Relaxed point defects in CaZn2Sb2 (P-3m1)

Each is one defect in a periodic cell, named by the atoms that it adds and removes. Nearby atoms may have rearranged, and its site needn't be the most stable one. Unless it was free, the lattice is the bulk crystal's, which may come from another functional.

One Sb vacancy (Ca10Sb19Zn20, charge -3), relaxed in r2SCAN:
49
Lattice="6.6615 -3.846 7.4599 8.8819 0 -7.4599 4.441 7.692 7.4599" pbc="T T T"
Zn 10.664 1.273 -4.762
Zn 8.913 2.627 -3.156
Zn 11.034 -1.224 -2.716
Sb 13.281 -2.568 -1.965
Sb 6.835 1.361 -1.884
Sb 11.015 1.306 -1.806
Ca 4.511 0.045 -0.046
Ca 13.331 -0.006 -0.01
Ca 8.9 -0.037 0.138
Ca 6.601 3.799 0.101
Ca 11.055 3.876 0.137
Zn 15.408 -1.393 1.731
Sb 6.608 -1.356 1.969
Sb 11.241 -1.356 1.99
Sb 4.278 2.482 2.02
Sb 13.288 2.51 2.034
Sb 8.832 2.57 2.049
Sb 11.132 6.563 1.989
Zn 8.93 -2.507 2.633
Zn 13.272 5.12 2.626
Zn 15.385 0.865 2.661
Zn 11.047 1.201 2.697
Zn 6.556 1.256 2.728
Zn 8.961 5.18 2.69
Zn 11.267 -1.394 4.681
Zn 11.095 6.569 4.692
Zn 6.647 -1.303 4.771
Zn 4.325 2.494 4.811
Zn 13.295 2.53 4.83
Zn 17.609 2.53 4.763
Zn 8.887 2.576 4.798
Zn 6.591 6.359 4.78
Sb 8.913 -2.585 5.456
Sb 6.633 1.295 5.508
Sb 4.355 5.103 5.545
Sb 13.258 5.133 5.538
Sb 8.87 5.159 5.55
Sb 11.042 1.201 5.576
Sb 15.482 1.251 5.667
Ca 6.695 -3.825 7.443
Ca 8.707 -0.151 7.505
Ca 6.614 3.827 7.5
Ca 11.05 3.779 7.478
Ca 15.54 3.855 7.475
Sb 8.766 2.385 9.435
Sb 6.683 6.367 9.404
Sb 13.294 2.546 9.452
Zn 11.061 1.217 10.178
Zn 8.809 4.974 10.196

One Sb vacancy (Ca10Sb19Zn20, charge +1), relaxed in r2SCAN:
49
Lattice="6.6615 -3.846 7.4599 8.8819 0 -7.4599 4.441 7.692 7.4599" pbc="T T T"
Zn 11.095 -1.228 -2.689
Sb 6.807 1.36 -2.017
Sb 10.905 1.396 -2.007
Sb 13.334 -2.544 -1.897
Ca 13.175 0.075 -0.071
Ca 4.468 0.044 -0.022
Ca 8.876 -0.006 0.042
Ca 6.685 3.853 0.022
Ca 11.087 3.87 0.067
Sb 6.671 -1.321 1.92
Sb 11.174 -1.296 1.94
Sb 13.369 2.522 1.932
Sb 11.12 6.468 1.945
Sb 4.44 2.562 2.007
Sb 8.867 2.57 2.02
Zn 8.915 -2.563 2.731
Zn 13.412 -2.525 2.75
Zn 15.574 1.149 2.681
Zn 11.12 1.287 2.712
Zn 13.352 5.132 2.724
Zn 6.653 1.225 2.823
Zn 2.225 1.291 2.79
Zn 8.907 5.152 2.805
Zn 15.534 -1.277 3.685
Zn 6.657 -1.271 4.7
Zn 13.362 2.539 4.747
Zn 11.14 -1.326 4.76
Zn 4.392 2.52 4.826
Zn 17.714 2.544 4.772
Zn 8.843 2.561 4.805
Zn 6.648 6.41 4.783
Zn 11.076 6.451 4.761
Sb 15.546 1.108 5.415
Sb 8.865 -2.534 5.547
Sb 11.102 1.272 5.51
Sb 13.318 5.126 5.49
Sb 6.627 1.25 5.625
Sb 4.43 5.119 5.554
Sb 8.88 5.147 5.569
Ca 11.131 3.819 7.449
Ca 15.524 3.812 7.414
Ca 4.459 7.626 7.447
Ca 8.974 0.035 7.466
Ca 6.671 3.863 7.494
Sb 8.908 2.518 9.426
Sb 13.352 2.562 9.432
Sb 6.698 6.446 9.422
Zn 11.14 1.293 10.241
Zn 8.906 5.083 10.254

One Sb vacancy (Ca10Sb19Zn20, charge -1), relaxed in r2SCAN:
49
Lattice="6.6615 -3.846 7.4599 8.8819 0 -7.4599 4.441 7.692 7.4599" pbc="T T T"
Zn 11.09 -1.168 -2.778
Sb 10.879 1.421 -2.103
Sb 6.783 1.365 -1.976
Sb 13.323 -2.537 -1.916
Ca 13.13 0.133 -0.137
Ca 4.468 0.013 -0.007
Ca 8.94 0.044 0.033
Ca 6.682 3.824 0.089
Ca 11.112 3.88 0.061
Sb 6.741 -1.3 1.932
Sb 11.24 -1.28 1.956
Sb 4.444 2.467 1.997
Sb 13.354 2.525 1.992
Sb 11.199 6.531 1.981
Sb 8.936 2.597 2.063
Zn 1.655 1.441 2.155
Zn 15.495 0.955 2.629
Zn 8.971 -2.566 2.698
Zn 13.573 -2.402 2.73
Zn 13.419 5.126 2.697
Zn 6.685 1.268 2.811
Zn 11.146 1.286 2.79
Zn 8.979 5.186 2.802
Zn 15.506 -1.152 3.941
Zn 6.644 -1.271 4.723
Zn 4.347 2.492 4.738
Zn 11.148 -1.316 4.774
Zn 8.852 2.543 4.839
Zn 17.682 2.529 4.785
Zn 13.343 2.561 4.82
Zn 6.634 6.385 4.797
Zn 11.089 6.464 4.776
Sb 8.887 -2.547 5.494
Sb 4.431 5.092 5.54
Sb 13.316 5.158 5.519
Sb 15.495 1.215 5.598
Sb 6.619 1.26 5.628
Sb 11.075 1.252 5.592
Sb 8.886 5.135 5.582
Ca 15.556 3.836 7.425
Ca 4.526 7.637 7.418
Ca 8.858 -0.086 7.549
Ca 6.679 3.83 7.548
Ca 11.126 3.809 7.507
Sb 6.781 6.375 9.42
Sb 8.897 2.412 9.48
Sb 13.39 2.55 9.453
Zn 11.172 1.185 10.162
Zn 8.944 5.013 10.195

One Sb vacancy (Ca10Sb19Zn20, charge -2, atomic moments summing to 0.4 μB), relaxed in r2SCAN:
49
Lattice="6.6615 -3.846 7.4599 8.8819 0 -7.4599 4.441 7.692 7.4599" pbc="T T T"
Zn 8.816 2.675 -3.016
Zn 11.041 -1.255 -2.712
Sb 13.302 -2.552 -1.927
Sb 10.977 1.327 -1.935
Sb 6.765 1.351 -1.919
Ca 0.057 -0.015 0.013
Ca 4.48 0.023 -0.037
Ca 13.284 0.008 0.012
Ca 8.877 -0.013 0.095
Ca 6.594 3.801 0.071
Ca 11.057 3.882 0.124
Sb 6.616 -1.356 1.942
Zn 15.495 -1.391 1.89
Sb 11.2 -1.337 1.963
Sb 4.347 2.472 2.029
Sb 13.28 2.504 2.015
Sb 8.813 2.578 2.037
Sb 11.125 6.557 1.964
Zn 8.914 -2.524 2.597
Zn 1.929 1.202 2.574
Zn 13.25 5.115 2.647
Zn 15.373 0.911 2.729
Zn 11.019 1.219 2.652
Zn 8.96 5.181 2.691
Zn 6.594 1.224 2.769
Zn 11.204 -1.37 4.667
Zn 6.64 -1.304 4.738
Zn 11.075 6.548 4.665
Zn 4.35 2.502 4.822
Zn 8.852 2.572 4.812
Zn 13.264 2.553 4.814
Zn 17.648 2.55 4.787
Zn 6.6 6.37 4.777
Sb 8.889 -2.573 5.468
Sb 13.246 5.141 5.525
Sb 8.866 5.154 5.544
Sb 11.031 1.215 5.55
Sb 6.627 1.263 5.567
Sb 15.473 1.286 5.649
Sb 4.37 5.106 5.554
Ca 8.807 -0.125 7.5
Ca 6.629 3.809 7.494
Ca 11.045 3.773 7.476
Ca 15.525 3.878 7.474
Sb 13.297 2.538 9.446
Sb 6.703 6.298 9.423
Sb 8.776 2.376 9.463
Zn 11.073 1.216 10.187
Zn 8.871 4.959 10.212

One Zn vacancy (Ca10Sb20Zn19, charge -2), relaxed in r2SCAN:
49
Lattice="6.6615 -3.846 7.4599 8.8819 0 -7.4599 4.441 7.692 7.4599" pbc="T T T"
Zn 11.089 -1.219 -2.663
Sb 13.303 -2.572 -1.967
Sb 6.68 1.329 -1.949
Sb 11.024 1.335 -1.939
Ca 4.445 0.038 -0.066
Ca 13.32 0.008 -0.062
Ca 8.898 0.035 -0.025
Ca 6.678 3.806 -0.003
Ca 11.095 3.844 0.009
Ca 13.322 7.69 0
Sb 15.578 -1.284 1.803
Sb 6.685 -1.281 1.908
Sb 11.165 -1.314 1.918
Sb 11.111 6.445 1.946
Sb 4.446 2.543 1.95
Sb 13.383 2.546 1.957
Sb 8.924 2.553 1.952
Zn 8.936 -2.544 2.691
Zn 6.685 1.298 2.719
Zn 11.169 1.254 2.7
Zn 8.933 5.125 2.727
Zn 13.346 5.141 2.697
Zn 13.48 -2.488 2.82
Zn 15.584 1.147 2.827
Zn 2.139 1.35 2.824
Zn 6.601 -1.264 4.701
Zn 8.892 2.55 4.729
Zn 6.61 6.405 4.716
Zn 11.095 -1.345 4.759
Zn 4.39 2.493 4.801
Zn 17.669 2.532 4.806
Zn 13.369 2.587 4.798
Zn 11 6.49 4.783
Sb 8.814 -2.558 5.48
Sb 15.508 1.196 5.519
Sb 6.669 1.298 5.506
Sb 11.108 1.274 5.505
Sb 4.415 5.111 5.51
Sb 8.828 5.115 5.531
Sb 13.259 5.174 5.498
Ca 8.884 -0.013 7.444
Ca 15.541 3.82 7.373
Ca 11.094 3.827 7.46
Ca 6.653 3.854 7.504
Sb 8.902 2.532 9.408
Sb 13.362 2.555 9.381
Sb 6.702 6.438 9.412
Zn 11.139 1.27 10.173
Zn 8.906 5.101 10.168

One interstitial Sb atom (Ca10Sb21Zn20, charge +1), loosely relaxed in r2SCAN:
51
Lattice="6.6615 -3.846 7.4599 8.8819 0 -7.4599 4.441 7.692 7.4599" pbc="T T T"
Sb 8.535 -0.653 -3.897
Zn 8.899 2.615 -2.651
Zn 11.343 -1.451 -2.648
Sb 11.128 1.212 -1.982
Sb 6.483 1.592 -2.006
Sb 13.535 -2.633 -1.845
Ca 8.784 0.031 -0.255
Ca 13.417 -0.03 -0.078
Ca 4.546 0.139 0.012
Ca 11.1 3.789 -0.011
Ca 13.403 7.513 0.245
Sb 11.022 -1.053 1.806
Sb 6.845 -1.281 1.878
Sb 13.366 2.451 1.89
Sb 8.859 2.57 1.868
Sb 10.728 6.451 1.928
Sb 15.569 -1.322 2.004
Sb 4.535 2.632 1.98
Zn 13.914 4.862 2.519
Zn 13.115 -2.366 2.572
Zn 2.36 1.296 2.679
Zn 6.707 1.251 2.714
Zn 9.021 -2.484 2.817
Zn 15.593 1.251 2.816
Zn 11.051 1.424 2.812
Zn 8.638 5.049 2.832
Zn 10.862 -1.176 4.598
Zn 13.271 2.358 4.638
Zn 6.731 -1.238 4.679
Zn 8.853 2.626 4.655
Zn 6.539 6.46 4.67
Zn 17.769 2.535 4.764
Zn 4.459 2.552 4.754
Zn 10.682 6.691 4.886
Sb 13.351 4.923 5.443
Sb 6.694 1.3 5.504
Sb 8.831 -2.584 5.598
Sb 10.987 1.315 5.552
Sb 15.536 1.331 5.585
Sb 4.425 5.102 5.578
Sb 8.736 5.173 5.567
Ca 11.006 3.866 7.44
Ca 15.549 4.019 7.417
Ca 8.87 -0.039 7.518
Ca 13.298 0.143 7.497
Ca 6.703 3.789 7.468
Sb 8.907 2.521 9.43
Sb 13.311 2.693 9.358
Sb 7.143 6.365 9.458
Zn 11.153 1.359 10.225
Zn 9.26 5.027 10.296

One interstitial Sb atom (Ca10Sb21Zn20, charge +3), relaxed in r2SCAN:
51
Lattice="6.6615 -3.846 7.4599 8.8819 0 -7.4599 4.441 7.692 7.4599" pbc="T T T"
Sb 8.883 -0.005 -3.769
Zn 8.844 2.763 -2.563
Zn 11.266 -1.413 -2.512
Sb 6.542 1.34 -2.114
Sb 11.125 1.303 -2.039
Sb 13.45 -2.665 -1.877
Ca 13.337 -0.078 -0.082
Ca 8.785 0.064 -0.106
Ca 4.436 0.007 -0.035
Ca 11.12 3.837 -0.023
Sb 10.979 -1.176 1.813
Sb 6.698 -1.273 1.881
Sb 13.378 2.4 1.853
Sb 4.634 2.598 1.859
Sb 8.918 2.583 1.88
Sb 15.592 -1.228 2.002
Sb 11.091 6.393 1.981
Zn 13.154 -2.421 2.485
Zn 2.455 1.392 2.54
Zn 13.372 4.918 2.497
Zn 8.877 -2.578 2.709
Zn 6.787 1.244 2.776
Zn 11.091 1.338 2.752
Zn 15.653 1.368 2.837
Zn 8.82 5.09 2.804
Zn 10.912 -1.199 4.56
Zn 13.238 2.459 4.588
Zn 4.527 2.603 4.612
Zn 6.552 6.454 4.638
Zn 6.664 -1.266 4.676
Zn 8.81 2.536 4.671
Zn 17.788 2.503 4.668
Zn 10.876 6.307 4.886
Sb 13.282 5.065 5.392
Sb 8.845 -2.563 5.509
Sb 6.635 1.25 5.533
Sb 11.036 1.305 5.508
Sb 4.422 5.107 5.528
Sb 15.512 1.43 5.567
Sb 8.701 5.093 5.55
Ca 8.929 -0.019 7.432
Ca 13.346 0.075 7.394
Ca 11.068 3.859 7.437
Ca 6.649 3.762 7.479
Ca 15.543 3.924 7.483
Ca 4.543 7.627 7.494
Sb 13.369 2.591 9.336
Sb 8.963 2.536 9.37
Sb 6.786 6.354 9.513
Zn 11.195 1.306 10.198
Zn 9.075 5.049 10.296

One interstitial Sb atom (Ca10Sb21Zn20, charge -1), loosely relaxed in r2SCAN:
51
Lattice="6.6615 -3.846 7.4599 8.8819 0 -7.4599 4.441 7.692 7.4599" pbc="T T T"
Zn 11.101 -1.213 -2.679
Zn 8.528 2.581 -2.536
Sb 13.283 -2.591 -1.969
Sb 10.902 1.404 -1.895
Sb 6.421 1.174 -1.658
Ca 13.162 0.052 -0.207
Ca 8.808 -0.065 0.013
Ca 4.189 -0.051 0.084
Ca 11.254 3.847 0.078
Ca 15.523 -3.425 0.292
Sb 8.964 2.551 1.804
Sb 6.575 -1.3 1.867
Sb 10.926 -1.334 1.939
Sb 13.525 2.504 1.913
Sb 11.153 6.35 1.936
Sb 4.669 2.512 1.975
Sb 14.282 -1.062 2.373
Zn 11.217 1.294 2.485
Zn 8.912 5.096 2.627
Zn 8.712 -2.597 2.669
Zn 6.859 1.237 2.691
Zn 13.288 5.011 2.733
Zn 15.843 1.226 2.905
Zn 2.729 0.912 3.049
Zn 12.744 -2.978 3.152
Zn 8.852 2.556 4.545
Zn 6.568 -1.295 4.638
Zn 11.039 -1.27 4.728
Zn 17.811 2.522 4.663
Zn 13.534 2.62 4.656
Zn 4.334 2.693 4.744
Zn 6.654 6.411 4.66
Zn 11.085 6.352 4.739
Sb 11.239 1.391 5.269
Sb 8.798 -2.555 5.438
Sb 6.576 1.3 5.436
Sb 8.851 5.099 5.457
Sb 13.347 5.157 5.518
Sb 15.625 1.301 5.642
Sb 4.472 5.248 5.641
Ca 9.087 0.231 6.943
Ca 13.295 0.037 7.427
Ca 6.759 3.775 7.445
Ca 11.141 3.855 7.394
Ca 15.573 3.858 7.509
Sb 8.103 -1.112 9.287
Sb 9.04 2.523 9.34
Sb 13.341 2.513 9.35
Sb 6.623 6.27 9.428
Zn 8.874 5.044 10.129
Zn 11.198 1.215 10.314

One interstitial Sb atom (Ca10Sb21Zn20, charge -3), loosely relaxed in r2SCAN:
51
Lattice="6.6615 -3.846 7.4599 8.8819 0 -7.4599 4.441 7.692 7.4599" pbc="T T T"
Zn 9.144 2.77 -2.844
Zn 10.988 -1.301 -2.258
Sb 6.994 1.429 -2.079
Sb 13.376 -2.436 -1.93
Sb 11.159 1.36 -1.874
Ca 13.468 0.098 -0.058
Ca 5.059 0.257 -0.114
Ca 8.938 -0.083 0.047
Sb 2.227 0.021 0.034
Ca 11.04 3.81 0.107
Sb 11.318 -1.222 1.808
Sb 6.622 -1.384 1.933
Sb 15.609 -1.318 1.907
Sb 8.801 2.442 1.891
Sb 4.639 2.629 2.003
Sb 13.299 2.601 1.97
Sb 10.763 6.291 2.093
Zn 9.01 -2.516 2.278
Sb 15.451 6.246 2.556
Zn 13.39 -2.602 2.654
Zn 11.096 1.321 2.679
Zn 2.382 1.352 2.721
Zn 15.423 1.214 2.772
Zn 13.08 5.163 2.814
Zn 6.691 1.163 2.916
Zn 8.61 4.941 2.857
Zn 17.742 2.713 4.544
Zn 11.36 -1.288 4.622
Zn 6.686 -1.089 4.749
Zn 8.998 2.654 4.659
Zn 4.529 2.51 4.801
Zn 13.323 2.545 4.769
Zn 11.034 6.474 4.82
Sb 8.988 -2.373 4.922
Zn 6.504 6.4 4.877
Sb 11.118 1.268 5.482
Sb 4.245 5.092 5.475
Sb 15.624 1.429 5.551
Sb 13.119 5.095 5.634
Sb 8.82 5.181 5.566
Sb 6.824 1.476 5.661
Ca 8.973 -0.429 7.355
Ca 13.375 0.079 7.357
Ca 15.479 3.942 7.415
Ca 10.976 3.771 7.516
Ca 19.366 3.613 7.586
Ca 6.58 4.289 7.593
Sb 8.733 2.395 9.269
Sb 13.271 2.516 9.354
Zn 11.032 1.371 10.141
Zn 8.874 4.969 10.173

One interstitial Sb atom (Ca10Sb21Zn20, charge +2, atomic moments summing to 0.4 μB), loosely relaxed in r2SCAN:
51
Lattice="6.6615 -3.846 7.4599 8.8819 0 -7.4599 4.441 7.692 7.4599" pbc="T T T"
Sb 8.776 -0.177 -3.791
Zn 11.296 -1.435 -2.549
Zn 8.856 2.712 -2.543
Sb 6.49 1.445 -2.052
Sb 11.119 1.266 -2
Sb 13.498 -2.646 -1.862
Ca 8.78 0.045 -0.179
Ca 13.367 -0.052 -0.068
Ca 4.473 0.049 0.015
Ca 11.123 3.805 -0.009
Ca 13.411 7.593 0.161
Sb 10.994 -1.152 1.821
Sb 6.753 -1.285 1.889
Sb 13.369 2.427 1.898
Sb 4.61 2.617 1.913
Sb 8.9 2.566 1.877
Sb 15.59 -1.248 2.028
Sb 10.995 6.38 2.021
Zn 13.153 -2.403 2.522
Zn 13.429 4.954 2.493
Zn 2.438 1.366 2.6
Zn 8.929 -2.558 2.757
Zn 6.759 1.245 2.763
Zn 11.079 1.353 2.774
Zn 8.742 5.071 2.825
Zn 15.634 1.34 2.86
Zn 10.882 -1.191 4.59
Zn 13.247 2.411 4.641
Zn 6.547 6.453 4.641
Zn 6.707 -1.241 4.691
Zn 17.796 2.521 4.708
Zn 4.489 2.575 4.667
Zn 8.818 2.596 4.672
Zn 10.877 6.403 4.959
Sb 13.301 5.011 5.392
Sb 6.661 1.28 5.539
Sb 10.994 1.311 5.532
Sb 8.836 -2.585 5.558
Sb 15.532 1.402 5.595
Sb 4.429 5.103 5.561
Sb 8.712 5.141 5.576
Ca 13.331 0.087 7.424
Ca 11.047 3.858 7.438
Ca 8.904 -0.038 7.483
Ca 6.672 3.782 7.521
Ca 15.564 3.948 7.472
Sb 13.344 2.623 9.336
Sb 8.952 2.516 9.398
Sb 6.906 6.353 9.515
Zn 11.185 1.325 10.221
Zn 9.124 5.046 10.286

One interstitial Sb atom (Ca10Sb21Zn20, charge -2, atomic moments summing to 0.4 μB), loosely relaxed in r2SCAN:
51
Lattice="6.6615 -3.846 7.4599 8.8819 0 -7.4599 4.441 7.692 7.4599" pbc="T T T"
Zn 9.114 2.775 -2.841
Zn 10.999 -1.255 -2.253
Sb 6.961 1.441 -2.089
Sb 13.369 -2.435 -1.933
Sb 11.153 1.386 -1.861
Ca 13.463 0.103 -0.053
Ca 5.061 0.247 -0.11
Sb 2.225 0.012 0.026
Ca 8.925 -0.046 0.038
Ca 11.048 3.823 0.105
Sb 11.281 -1.232 1.804
Sb 6.615 -1.38 1.938
Sb 15.594 -1.316 1.901
Sb 8.807 2.445 1.898
Sb 4.599 2.601 1.992
Sb 13.296 2.582 1.966
Sb 10.811 6.283 2.103
Zn 8.986 -2.557 2.274
Zn 13.379 -2.612 2.645
Sb 15.46 6.254 2.562
Zn 2.343 1.333 2.727
Zn 11.092 1.298 2.703
Zn 15.429 1.208 2.788
Zn 8.651 4.947 2.848
Zn 13.11 5.112 2.836
Zn 6.681 1.17 2.919
Zn 17.754 2.705 4.543
Zn 11.332 -1.238 4.62
Zn 8.991 2.669 4.661
Zn 6.682 -1.069 4.754
Zn 4.518 2.536 4.786
Zn 13.337 2.571 4.758
Zn 6.537 6.399 4.821
Zn 11.056 6.487 4.829
Sb 8.981 -2.386 4.916
Sb 11.124 1.294 5.495
Sb 4.281 5.109 5.475
Sb 15.625 1.432 5.554
Sb 8.84 5.188 5.568
Sb 6.808 1.482 5.657
Sb 13.15 5.103 5.654
Ca 8.964 -0.42 7.341
Ca 13.376 0.066 7.363
Ca 15.493 3.912 7.431
Ca 10.977 3.769 7.521
Ca 19.367 3.625 7.571
Ca 6.585 4.29 7.596
Sb 8.741 2.385 9.269
Sb 13.274 2.494 9.344
Zn 11.033 1.326 10.143
Zn 8.873 4.932 10.171

One interstitial Ca atom (Ca11Sb20Zn20, charge +2), relaxed in r2SCAN:
51
Lattice="6.6615 -3.846 7.4599 8.8819 0 -7.4599 4.441 7.692 7.4599" pbc="T T T"
Ca 8.887 0 -3.762
Zn 11.231 -1.375 -2.561
Zn 8.837 2.746 -2.611
Sb 6.59 1.316 -2.042
Sb 11.109 1.314 -2.005
Sb 13.397 -2.627 -1.911
Ca 13.348 -0.034 -0.081
Ca 4.444 -0.007 -0.028
Ca 8.812 0.041 0.01
Ca 11.108 3.847 -0.027
Sb 11.036 -1.219 1.84
Sb 6.675 -1.292 1.907
Sb 13.369 2.45 1.857
Sb 4.569 2.588 1.855
Sb 8.91 2.582 1.888
Sb 11.109 6.384 1.946
Sb 15.58 -1.255 1.951
Zn 13.196 -2.464 2.528
Zn 2.415 1.36 2.578
Zn 13.367 4.942 2.56
Zn 8.887 -2.591 2.689
Zn 6.742 1.258 2.736
Zn 11.107 1.325 2.728
Zn 15.624 1.324 2.787
Zn 8.87 5.112 2.767
Zn 11.015 -1.222 4.613
Zn 13.263 2.524 4.612
Zn 4.475 2.576 4.624
Zn 6.667 -1.265 4.694
Zn 8.835 2.547 4.676
Zn 17.775 2.519 4.673
Zn 6.595 6.433 4.67
Zn 10.92 6.324 4.821
Sb 8.882 -2.551 5.485
Sb 6.64 1.281 5.504
Sb 11.064 1.309 5.49
Sb 15.512 1.395 5.544
Sb 4.426 5.107 5.513
Sb 8.769 5.097 5.541
Sb 13.299 5.1 5.457
Ca 8.901 0.003 7.419
Ca 13.333 0.046 7.398
Ca 11.097 3.847 7.448
Ca 4.52 7.655 7.395
Ca 6.666 3.8 7.464
Ca 15.533 3.874 7.486
Sb 8.936 2.541 9.372
Sb 13.353 2.551 9.362
Sb 6.732 6.371 9.445
Zn 11.155 1.283 10.187
Zn 8.973 5.078 10.228

One interstitial Ca atom (Ca11Sb20Zn20, charge +1, atomic moments summing to 0.4 μB), relaxed in r2SCAN:
51
Lattice="6.6615 -3.846 7.4599 8.8819 0 -7.4599 4.441 7.692 7.4599" pbc="T T T"
Ca 8.885 -0.001 -3.761
Zn 11.236 -1.388 -2.561
Zn 8.84 2.709 -2.602
Sb 6.568 1.318 -2.038
Sb 11.139 1.314 -2.003
Sb 13.404 -2.626 -1.905
Ca 13.355 -0.033 -0.068
Ca 4.445 -0.005 -0.028
Ca 8.82 0.056 -0.004
Ca 11.11 3.847 -0.027
Sb 11.029 -1.22 1.841
Sb 6.683 -1.286 1.901
Sb 15.578 -1.265 1.947
Sb 13.364 2.464 1.867
Sb 4.572 2.587 1.858
Sb 8.906 2.592 1.89
Sb 11.08 6.387 1.941
Zn 13.19 -2.448 2.523
Zn 13.363 4.977 2.544
Zn 2.414 1.373 2.579
Zn 8.885 -2.574 2.689
Zn 6.743 1.271 2.727
Zn 11.104 1.331 2.717
Zn 15.616 1.324 2.771
Zn 8.854 5.134 2.763
Zn 11.003 -1.246 4.622
Zn 13.273 2.519 4.625
Zn 4.494 2.556 4.635
Zn 6.667 -1.278 4.693
Zn 8.847 2.541 4.678
Zn 17.783 2.509 4.689
Zn 6.592 6.428 4.674
Zn 10.913 6.312 4.819
Sb 8.869 -2.555 5.492
Sb 6.659 1.273 5.502
Sb 11.075 1.301 5.484
Sb 15.52 1.377 5.533
Sb 4.436 5.096 5.511
Sb 8.76 5.098 5.539
Sb 13.297 5.109 5.457
Ca 8.906 -0.002 7.431
Ca 13.334 0.044 7.397
Ca 11.093 3.853 7.436
Ca 4.514 7.638 7.407
Ca 6.666 3.797 7.468
Ca 15.524 3.874 7.472
Sb 8.928 2.55 9.382
Sb 13.338 2.56 9.361
Sb 6.754 6.368 9.44
Zn 11.146 1.29 10.182
Zn 8.981 5.101 10.232

One interstitial Zn atom (Ca10Sb20Zn21, charge +2), loosely relaxed in r2SCAN:
51
Lattice="6.6615 -3.846 7.4599 8.8819 0 -7.4599 4.441 7.692 7.4599" pbc="T T T"
Zn 11.153 1.241 -4.183
Zn 11.015 -1.228 -2.704
Zn 8.943 2.53 -2.674
Sb 13.234 -2.538 -1.982
Sb 6.693 1.282 -1.997
Sb 11.079 1.262 -1.622
Ca 4.713 -0.17 -0.096
Ca 8.829 -0.075 0.049
Ca 13.417 -0.052 0.05
Ca 11.095 3.929 0.021
Zn 2.275 1.29 0.779
Sb 4.4 2.516 1.935
Sb 8.907 2.547 1.879
Sb 13.357 2.56 1.893
Sb 11.097 6.396 1.942
Sb 6.736 -1.332 2.024
Sb 11.185 -1.297 1.979
Sb 15.682 -1.324 1.962
Zn 8.988 -2.62 2.457
Zn 13.409 -2.601 2.686
Zn 6.721 1.264 2.654
Zn 11.134 1.3 2.675
Zn 15.587 1.309 2.707
Zn 8.919 5.086 2.722
Zn 13.329 5.133 2.682
Zn 8.858 2.53 4.643
Zn 13.309 2.561 4.662
Zn 17.693 2.563 4.713
Zn 6.633 6.392 4.741
Zn 11.065 6.386 4.735
Zn 6.621 -1.296 4.819
Zn 11.085 -1.298 4.755
Zn 4.315 2.518 4.759
Sb 6.583 1.309 5.436
Sb 4.383 5.092 5.419
Sb 11.106 1.295 5.473
Sb 15.503 1.258 5.483
Sb 8.851 5.079 5.492
Sb 13.294 5.118 5.477
Sb 8.86 -2.577 5.57
Ca 8.856 0.29 7.323
Ca 19.764 3.711 7.326
Ca 13.32 -0.021 7.424
Ca 11.119 3.82 7.431
Ca 15.528 3.818 7.432
Ca 6.624 3.858 7.412
Sb 13.352 2.506 9.413
Sb 8.866 2.631 9.375
Sb 6.692 6.476 9.385
Zn 11.062 1.312 10.092
Zn 8.915 5.163 10.173

Sb in place of one Ca atom (Ca9Sb21Zn20, charge +1), relaxed in r2SCAN:
50
Lattice="6.6615 -3.846 7.4599 8.8819 0 -7.4599 4.441 7.692 7.4599" pbc="T T T"
Zn 8.839 2.54 -2.772
Zn 11.044 -1.29 -2.65
Sb 13.374 -2.601 -1.974
Sb 6.635 1.286 -1.892
Sb 11.061 1.28 -1.881
Ca 4.445 0.024 0.05
Ca 8.883 -0.002 0.024
Ca 13.322 -0.023 0.022
Ca 6.671 3.84 0.023
Ca 11.08 3.842 0.014
Sb 13.279 7.524 -0.006
Sb 15.56 -1.362 1.896
Sb 6.698 -1.285 1.935
Sb 13.368 2.55 1.885
Sb 11.187 6.421 1.925
Sb 11.102 -1.313 1.986
Sb 8.901 2.54 1.965
Sb 4.479 2.599 2.049
Zn 15.55 1.231 2.69
Zn 11.158 1.277 2.72
Zn 8.883 5.104 2.684
Zn 8.888 -2.567 2.804
Zn 13.328 -2.559 2.795
Zn 2.247 1.319 2.807
Zn 6.694 1.27 2.809
Zn 13.327 5.053 2.846
Zn 17.693 2.53 4.61
Zn 6.661 6.387 4.641
Zn 6.677 -1.243 4.704
Zn 13.287 2.531 4.671
Zn 11.047 -1.319 4.773
Zn 4.42 2.505 4.834
Zn 8.864 2.565 4.76
Zn 11.159 6.438 4.782
Sb 11.085 1.261 5.517
Sb 15.512 1.269 5.49
Sb 4.4 5.177 5.505
Sb 8.906 5.173 5.463
Sb 8.795 -2.631 5.612
Sb 6.652 1.291 5.591
Sb 13.303 5.082 5.583
Ca 15.58 3.834 7.449
Ca 6.667 3.894 7.422
Ca 8.899 -0.04 7.469
Ca 11.085 3.824 7.455
Sb 8.867 2.545 9.322
Sb 13.367 2.599 9.351
Sb 6.611 6.434 9.449
Zn 11.133 1.366 10.094
Zn 8.944 5.098 10.145
